Relaxed point defects in AgCuZnSiTe4 (I-4)

Each is one defect in a periodic cell, named by the atoms that it adds and removes. Nearby atoms may have rearranged, and its site needn't be the most stable one. Unless it was free, the lattice is the bulk crystal's, which may come from another functional.

Ga in place of one Si atom (Ag16Cu16GaSi15Te64Zn16, charge -1), relaxed in r2SCAN+rVV10:
128
Lattice="12.076 12.076 0 -12.076 12.076 0 0 12.076 12.1759" pbc="T T T"
Cu 3.014 3.019 0.005
Ag -0.003 6.026 0.003
Cu -3.025 9.062 -0.001
Ag -6.034 12.064 -0.001
Cu -3.045 15.079 0.006
Cu 3.031 15.109 0.006
Cu 9.051 15.096 0.003
Ag 0.003 18.104 0.002
Ag 6.032 18.101 0
Cu 3.015 21.13 0.003
Ag 0.004 24.14 0.004
Te -1.64 4.504 1.55
Te -4.398 7.572 1.532
Te 1.644 7.572 1.537
Te -7.676 10.545 1.541
Te -1.643 10.547 1.548
Te 4.397 10.546 1.543
Te -10.436 13.612 1.548
Te 1.65 13.609 1.523
Te 7.682 13.605 1.541
Te -7.678 16.585 1.545
Te -1.648 16.581 1.526
Te -4.394 19.642 1.538
Te 1.647 19.644 1.546
Te -1.641 22.617 1.543
Te -4.409 13.61 1.557
Te 4.411 16.579 1.56
Si -3.02 6.042 3.043
Zn -6.03 9.06 3.045
Zn 0.004 9.066 3.037
Si -3.023 12.073 3.047
Si 3.015 12.079 3.04
Zn 0.008 15.099 3.025
Zn 6.052 15.1 3.05
Si -9.066 18.105 3.049
Si -3.015 18.101 3.042
Si 3.028 18.112 3.048
Zn -6.032 21.132 3.045
Zn 0.012 21.128 3.041
Si 3.02 24.143 3.047
Zn -6.04 15.091 3.052
Si -3.011 24.15 3.05
Zn 0.001 27.17 3.07
Te -1.487 7.434 4.525
Te -7.529 13.454 4.542
Te -1.483 13.459 4.538
Te 4.552 13.456 4.543
Te 7.524 16.746 4.548
Te -7.529 19.492 4.543
Te -1.491 19.494 4.542
Te 4.554 19.499 4.549
Te 1.48 22.766 4.541
Te -4.552 10.701 4.56
Te 1.489 10.702 4.553
Te -10.597 16.749 4.571
Te -4.557 16.742 4.557
Te 1.486 16.741 4.55
Te -4.551 22.778 4.556
Te -1.492 25.523 4.563
Cu -0.004 12.075 6.086
Cu 6.03 12.074 6.09
Ag -3.02 15.082 6.083
Ag 3.021 15.086 6.087
Ag 9.047 15.086 6.088
Cu -6.049 18.112 6.094
Cu -0.004 18.116 6.087
Cu 6.038 18.117 6.091
Cu 12.049 18.132 6.084
Ag -9.065 21.114 6.094
Ag -3.017 21.122 6.094
Ag 3.017 21.126 6.089
Ag 9.057 21.116 6.092
Cu 0.005 24.134 6.089
Cu 6.029 24.152 6.09
Ag 3.019 27.16 6.087
Te -1.373 10.586 7.627
Te -4.66 13.564 7.631
Te 1.38 13.564 7.632
Te -7.419 16.631 7.633
Te -1.376 16.627 7.626
Te 4.663 16.629 7.626
Te -10.698 19.594 7.636
Te -4.664 19.603 7.634
Te 1.375 19.607 7.633
Te 7.415 19.603 7.638
Te -7.414 22.658 7.627
Te -1.386 22.671 7.633
Te 4.663 22.662 7.63
Te -4.664 25.636 7.633
Te 1.416 25.597 7.595
Te -1.418 28.742 7.592
Zn -3.013 12.074 9.13
Si 0.001 15.092 9.134
Zn -3.017 18.119 9.135
Zn 3.029 18.122 9.129
Si -6.038 21.13 9.144
Si -0.004 21.142 9.135
Si 6.039 21.13 9.124
Zn -9.043 24.151 9.135
Zn 3.005 24.168 9.095
Si -6.027 27.171 9.134
Ga -0.002 27.165 9.134
Si 6.028 27.167 9.133
Zn -2.989 30.184 9.101
Si 0.005 33.198 9.134
Zn -3.004 24.181 9.172
Zn 3.01 30.176 9.173
Te -1.532 13.722 10.644
Te -4.51 16.474 10.631
Te 1.532 16.476 10.631
Te -7.569 19.763 10.641
Te -1.534 19.76 10.644
Te 4.51 19.761 10.641
Te -10.542 22.514 10.633
Te -4.508 22.513 10.628
Te 1.536 22.513 10.628
Te 7.568 22.511 10.63
Te -7.569 25.8 10.642
Te 4.501 25.795 10.639
Te -4.5 28.555 10.626
Te -1.532 31.837 10.642
Te -1.574 25.758 10.681
Te 1.572 28.588 10.669
Cu 3.015 21.134 12.172
Cu 9.053 21.131 12.174
Ag -0.002 24.134 12.173
Ag 6.036 24.144 12.17
Ag -6.035 30.172 12.17

Ga in place of one Si atom (Ag16Cu16GaSi15Te64Zn16, atomic moments summing to 0.8 μB), relaxed in r2SCAN+rVV10:
128
Lattice="12.076 12.076 0 -12.076 12.076 0 0 12.076 12.1759" pbc="T T T"
Cu 3.015 3.021 0.003
Ag -0.002 6.032 0.002
Cu -3.024 9.067 -0.001
Ag -6.032 12.07 -0.001
Cu -3.044 15.083 0.008
Cu 3.03 15.114 0.003
Cu 9.051 15.099 0
Ag 0.006 18.108 -0.001
Ag 6.035 18.107 -0.001
Cu 3.016 21.132 0
Ag 0.005 24.145 0.003
Te -1.635 4.504 1.546
Te -4.394 7.574 1.531
Te 1.647 7.575 1.535
Te -7.672 10.545 1.536
Te 4.4 10.548 1.539
Te -1.638 10.55 1.544
Te -10.433 13.613 1.545
Te 1.651 13.614 1.521
Te 7.685 13.606 1.538
Te -7.674 16.585 1.543
Te -1.644 16.584 1.523
Te -4.393 19.645 1.535
Te 1.647 19.647 1.544
Te -1.637 22.618 1.539
Te -4.407 13.612 1.556
Te 4.415 16.581 1.554
Si -3.016 6.037 3.041
Zn -6.029 9.059 3.043
Zn 0.007 9.065 3.034
Si -3.022 12.07 3.047
Si 3.015 12.074 3.039
Zn 0.006 15.097 3.025
Zn 6.053 15.094 3.048
Si -9.063 18.104 3.048
Si -3.018 18.099 3.041
Si 3.023 18.108 3.048
Zn -6.031 21.129 3.043
Zn 0.008 21.125 3.041
Si -3.011 24.144 3.048
Si 3.018 24.14 3.045
Zn -6.041 15.088 3.053
Zn 0.004 27.168 3.066
Te -1.486 7.439 4.526
Te -7.533 13.454 4.544
Te -1.485 13.461 4.539
Te 4.548 13.459 4.542
Te -7.53 19.497 4.545
Te -1.494 19.495 4.542
Te 4.551 19.5 4.548
Te 1.477 22.765 4.541
Te -4.555 10.701 4.561
Te 1.486 10.703 4.553
Te -4.56 16.741 4.556
Te 1.48 16.74 4.551
Te 7.521 16.746 4.55
Te -10.598 16.751 4.569
Te -4.555 22.778 4.555
Te -1.492 25.528 4.564
Cu -0.026 6.059 6.084
Cu -0.005 12.078 6.086
Cu 6.032 12.079 6.088
Ag -3.02 15.085 6.083
Ag 3.022 15.091 6.087
Ag 9.052 15.095 6.088
Cu -6.047 18.115 6.09
Cu -0.006 18.119 6.087
Cu 6.037 18.12 6.089
Ag -9.062 21.122 6.093
Ag -3.016 21.127 6.091
Ag 3.019 21.131 6.088
Ag 9.059 21.122 6.091
Cu 0.007 24.137 6.089
Cu 6.029 24.154 6.089
Ag 3.017 27.165 6.086
Te -1.371 10.588 7.625
Te -4.658 13.564 7.627
Te 1.383 13.565 7.628
Te -7.417 16.633 7.627
Te -1.375 16.628 7.624
Te 4.666 16.631 7.626
Te -10.692 19.595 7.631
Te -4.659 19.604 7.629
Te 1.38 19.607 7.629
Te 7.419 19.605 7.633
Te -7.411 22.665 7.625
Te -1.381 22.673 7.631
Te 4.666 22.664 7.63
Te -4.656 25.639 7.629
Te 1.422 25.598 7.595
Te -1.413 28.747 7.594
Zn -3.012 12.074 9.13
Si 0.001 15.09 9.132
Zn -3.016 18.115 9.134
Zn 3.027 18.118 9.13
Si -6.039 21.126 9.139
Si -0.004 21.134 9.133
Si 6.04 21.127 9.125
Zn -9.045 24.151 9.134
Zn 3.005 24.157 9.096
Si -6.028 27.167 9.133
Ga -0.004 27.152 9.135
Si 6.028 27.163 9.13
Zn -2.992 30.183 9.102
Si 0.005 33.195 9.133
Zn -3.008 24.17 9.167
Zn 3.014 30.173 9.167
Te -1.534 13.722 10.644
Te -4.513 16.475 10.631
Te 1.53 16.478 10.633
Te -7.572 19.761 10.639
Te -1.538 19.761 10.644
Te 4.505 19.762 10.643
Te -10.543 22.514 10.633
Te -4.512 22.513 10.628
Te 1.531 22.517 10.63
Te 7.567 22.514 10.631
Te -7.57 25.8 10.643
Te 4.494 25.795 10.637
Te -4.501 28.557 10.627
Te -1.535 31.836 10.643
Te -1.584 25.758 10.68
Te 1.569 28.591 10.664
Cu 3.014 21.138 12.171
Cu 9.053 21.133 12.172
Ag -0.002 24.145 12.172
Ag 6.034 24.149 12.169
Ag -6.034 30.176 12.17

Ga in place of one Si atom (Ag6Cu6GaSi5Te24Zn6, atomic moments summing to 0.7 μB), relaxed in HSE06:
48
Lattice="3.019 -9.057 -6.088 3.019 9.057 -6.088 9.057 -3.019 6.088" pbc="T T T"
Zn 6.072 -3.03 -9.178
Zn 6.045 3.034 -9.102
Te 7.55 -1.392 -7.652
Te 4.568 -4.659 -7.645
Te 4.545 1.358 -7.617
Cu 6.011 -6.063 -6.06
Ag 9.064 -3.023 -6.081
Cu 6.05 -0.034 -6.087
Cu 12.078 -0.007 -6.085
Te 7.448 1.453 -4.584
Te 4.615 4.571 -4.602
Te 4.638 -7.562 -4.501
Te 7.389 -4.531 -4.535
Te 13.452 -4.521 -4.511
Te 4.649 -1.517 -4.536
Te 10.722 -1.513 -4.52
Zn 9.072 -6.041 -3.077
Zn 9.04 0.005 -3.091
Si 6.056 -9.052 -3.043
Si 6.036 -3.005 -3.041
Si 12.08 -3.022 -3.03
Zn 3.015 0.023 -3.028
Ga 6.03 3.023 -3.048
Te 10.587 -10.399 -1.555
Te 7.584 -7.686 -1.564
Te 10.553 -4.398 -1.555
Te 1.51 -1.639 -1.573
Te 7.564 -1.643 -1.555
Te 10.526 1.66 -1.577
Te 4.529 -4.372 -1.537
Te 4.46 1.599 -1.513
Te 7.627 4.444 -1.517
Ag 6.04 -6.06 -0.026
Ag 12.068 -6.066 -0.005
Cu 3.001 -3 -0.011
Cu 9.048 -3.026 -0.001
Ag 6.019 -0.023 0.005
Ag 12.046 0.001 -0.032
Cu 9.075 3.037 0.014
Ag 12.071 6.029 -0.012
Te 7.667 -4.529 1.544
Te 10.412 -1.509 1.546
Te 7.698 1.501 1.53
Te 10.41 -7.559 1.574
Te 4.379 -1.533 1.576
Si 9.049 -6.018 3.033
Si 9.079 0.02 3.04
Zn 6.064 -3.003 3.074

Ga in place of one Si atom (Ag6Cu6GaSi5Te24Zn6, charge -1), relaxed in HSE06:
48
Lattice="3.019 -9.057 -6.088 3.019 9.057 -6.088 9.057 -3.019 6.088" pbc="T T T"
Zn 6.082 -3.026 -9.172
Zn 6.039 3.023 -9.097
Te 7.552 -1.381 -7.65
Te 4.556 -4.652 -7.642
Te 4.537 1.362 -7.614
Cu 6.012 -6.064 -6.074
Ag 9.056 -3.026 -6.08
Cu 6.044 -0.034 -6.092
Cu 12.075 -0.007 -6.086
Ag 9.058 2.994 -6.109
Te 7.443 1.449 -4.583
Te 4.613 4.567 -4.597
Te 4.644 -7.553 -4.508
Te 7.389 -4.537 -4.536
Te 13.451 -4.53 -4.508
Te 4.651 -1.514 -4.531
Te 10.712 -1.509 -4.521
Zn 9.077 -6.037 -3.078
Zn 9.042 0.016 -3.09
Si 6.044 -9.062 -3.042
Si 6.038 -3.009 -3.046
Si 12.091 -3.008 -3.043
Zn 3.03 0.031 -3.015
Ga 6.044 3.032 -3.049
Zn 9.062 6.033 -3
Te 10.582 -10.402 -1.562
Te 7.582 -7.686 -1.575
Te 10.565 -4.385 -1.566
Te 1.51 -1.638 -1.579
Te 7.565 -1.649 -1.558
Te 10.545 1.652 -1.578
Te 4.529 -4.371 -1.542
Te 4.479 1.608 -1.51
Te 7.612 4.441 -1.505
Ag 12.061 -6.056 -0.004
Cu 2.996 -3.002 -0.011
Cu 9.051 -3.029 -0.003
Ag 6.019 -0.028 0.003
Ag 12.042 -0.005 -0.023
Cu 9.079 3.031 0.005
Ag 12.066 6.027 -0.008
Te 7.673 -4.528 1.546
Te 7.7 1.504 1.524
Te 10.417 -7.557 1.571
Te 4.382 -1.533 1.575
Te 10.411 -1.513 1.556
Si 9.043 -6.03 3.039
Si 9.076 0.026 3.04

Ga in place of one Si atom (Ag6Cu6GaSi5Te24Zn6, charge +1), relaxed in HSE06:
48
Lattice="3.019 -9.057 -6.088 3.019 9.057 -6.088 9.057 -3.019 6.088" pbc="T T T"
Zn 6.069 -3.021 -9.181
Zn 6.039 3.033 -9.096
Te 4.583 -4.667 -7.651
Te 7.545 -1.402 -7.641
Te 4.547 1.351 -7.608
Ag 3.024 -3.057 -6.092
Ag 9.076 -3.016 -6.078
Cu 6.056 -0.031 -6.076
Cu 12.079 -0.008 -6.077
Cu 6.013 -6.055 -6.042
Te 7.447 1.457 -4.58
Te 4.616 4.577 -4.6
Te 4.641 -7.564 -4.488
Te 7.397 -4.519 -4.531
Te 13.446 -4.518 -4.512
Te 4.652 -1.517 -4.538
Te 10.726 -1.518 -4.511
Zn 9.07 -6.043 -3.072
Zn 9.042 0.007 -3.089
Si 6.056 -9.056 -3.028
Si 6.035 -3.001 -3.036
Si 12.081 -3.027 -3.018
Zn 3.001 0.012 -3.041
Ga 6.028 3.03 -3.037
Te 1.514 -1.649 -1.569
Te 10.515 1.656 -1.565
Te 10.59 -10.405 -1.536
Te 7.585 -7.684 -1.548
Te 4.524 -4.372 -1.532
Te 10.548 -4.41 -1.546
Te 7.566 -1.635 -1.548
Te 4.439 1.595 -1.515
Te 7.634 4.448 -1.512
Ag 6.039 -6.05 -0.017
Cu 3.01 -2.994 0.002
Cu 9.052 -3.02 0
Ag 0.012 -0.016 -0.005
Ag 6.022 -0.004 0.006
Ag 12.061 0.008 -0.035
Cu 9.073 3.04 0.022
Te 7.672 -4.526 1.549
Te 10.417 -1.502 1.538
Te 7.703 1.501 1.541
Te 10.41 -7.56 1.579
Te 4.387 -1.528 1.584
Si 9.042 -6.025 3.038
Si 9.08 0.008 3.043
Zn 6.076 -3 3.078
